Relaxed structures: Fm-3m NaCl(110) on P21/c LaTaO4(001)

2 cells of NaCl(110) on 1 of LaTaO4(001), with [001] along [010]; the film is strained by +0.2% and −3.0% in the plane and +1.7% along its normal. The learned potential PET-MAD placed the film on the substrate, for up to three pairs of terminations. DFT then relaxed up to 6 Å on each side of the interface, with the rest of the substrate held and the rest of the film rigid, and the same atoms of each slab alone.

The interface (20 Cl, 10 La, 20 Na, 40 O and 10 Ta atoms), relaxed in r2SCAN+rVV10:
100
Lattice="5.5612 0 0 0 7.6174 0 0 0 51.2" pbc="T T F"
O 4.674 6.213 6.624
La 1.226 5.047 7.003
O 2.657 2.759 7.184
O 0.158 3.07 7.484
O 2.252 7.516 7.561
Ta 1.396 1.602 7.918
Ta 4.119 6.748 8.3
O 5.136 0.768 8.425
O 2.813 5.225 8.69
O 5.516 5.518 8.945
La 4.088 3.267 9.175
O 1.989 1.871 9.656
O 3.739 7.113 10.44
La 1.544 5.932 10.742
O 0.052 3.439 11.029
O 2.677 3.899 11.294
O 0.508 0.638 11.623
Ta 1.48 2.319 11.609
O 3.252 1.579 12.232
Ta 4.26 7.521 12.302
O 5.469 5.933 12.546
O 2.836 6.33 12.785
La 4.29 3.959 13.097
O 0.921 2.684 13.434
O 4.64 0.298 14.228
La 1.271 6.64 14.566
O 2.725 4.269 14.877
O 0.092 4.666 15.117
O 2.31 1.403 15.43
Ta 1.301 3.078 15.36
Ta 4.082 0.676 16.124
O 5.09 2.352 16.054
O 2.873 6.706 16.368
O 5.506 7.103 16.607
La 4.052 4.732 16.919
O 1.86 3.456 17.257
O 3.702 1.071 18.05
La 1.509 7.413 18.388
O 0.056 5.042 18.7
O 2.689 5.439 18.939
Ta 1.479 3.851 19.182
O 0.471 2.175 19.253
Ta 4.254 1.427 19.906
O 3.281 3.12 19.889
O 5.457 7.487 20.171
O 2.813 0.297 20.434
La 4.303 5.478 20.738
O 0.936 4.23 21.059
O 4.645 1.756 21.924
La 1.315 0.528 22.306
O 2.685 5.867 22.474
O 0.006 6.258 22.709
Ta 1.279 4.643 23.067
O 2.352 3.054 23.228
O 5.043 3.9 23.61
Ta 4.17 2.111 23.715
O 2.97 0.628 24.078
O 0.035 1.141 24.401
La 3.995 6.095 24.452
O 1.611 5.34 24.819
Na 1.344 0.101 26.098
Cl 3.906 3.338 26.287
Na 1.171 3.707 26.408
Cl 4.088 7.284 26.987
Cl 1.225 1.705 28.442
Na 4.002 1.691 28.635
Cl 1.21 5.402 28.558
Na 3.976 5.365 28.726
Na 1.207 7.359 30.51
Na 1.216 3.532 30.575
Cl 3.997 3.511 30.617
Cl 3.988 7.357 30.624
Cl 1.212 1.63 32.59
Na 3.992 1.63 32.59
Cl 1.212 5.439 32.59
Na 3.992 5.439 32.59
Na 1.212 3.534 34.587
Cl 3.992 3.534 34.587
Na 1.212 7.343 34.587
Cl 3.992 7.343 34.587
Cl 1.212 1.63 36.583
Na 3.992 1.63 36.583
Cl 1.212 5.439 36.583
Na 3.992 5.439 36.583
Na 1.212 3.534 38.579
Cl 3.992 3.534 38.579
Na 1.212 7.343 38.579
Cl 3.992 7.343 38.579
Na 3.989 1.631 40.544
Na 3.989 5.439 40.544
Cl 1.212 1.629 40.593
Cl 1.212 5.438 40.593
Cl 3.994 3.535 42.543
Cl 3.994 7.343 42.543
Na 1.217 3.537 42.636
Na 1.217 7.346 42.636
Na 3.993 1.627 44.4
Na 3.993 5.436 44.4
Cl 1.215 1.63 44.598
Cl 1.215 5.439 44.598

The strained slab of Fm-3m NaCl(110) alone (20 Cl and 20 Na atoms), relaxed in r2SCAN+rVV10:
40
Lattice="5.5612 0 0 0 7.6174 0 0 0 32" pbc="T T F"
Cl 3.983 3.562 6.987
Cl 4 7.367 6.989
Na 1.196 3.566 7.18
Na 1.222 7.373 7.18
Na 3.994 1.657 8.939
Na 3.991 5.464 8.945
Cl 1.21 1.662 9.04
Cl 1.21 5.471 9.042
Na 1.208 3.567 11.039
Cl 3.991 3.563 10.994
Na 1.213 7.376 11.041
Cl 3.992 7.372 10.996
Cl 1.212 1.661 13.006
Na 3.992 1.661 13.006
Cl 1.212 5.47 13.006
Na 3.992 5.47 13.006
Na 1.212 3.565 15.002
Cl 3.992 3.565 15.002
Na 1.212 7.374 15.002
Cl 3.992 7.374 15.002
Cl 1.212 1.661 16.998
Na 3.992 1.661 16.998
Cl 1.212 5.47 16.998
Na 3.992 5.47 16.998
Na 1.212 3.565 18.994
Cl 3.992 3.565 18.994
Na 1.212 7.374 18.994
Cl 3.992 7.374 18.994
Cl 1.212 1.66 21.008
Na 3.989 1.662 20.96
Cl 1.212 5.469 21.008
Na 3.989 5.47 20.96
Cl 3.994 3.566 22.959
Cl 3.994 7.375 22.959
Na 1.217 3.568 23.052
Na 1.217 7.377 23.052
Na 3.994 1.659 24.816
Na 3.994 5.467 24.816
Cl 1.215 1.661 25.014
Cl 1.215 5.47 25.014
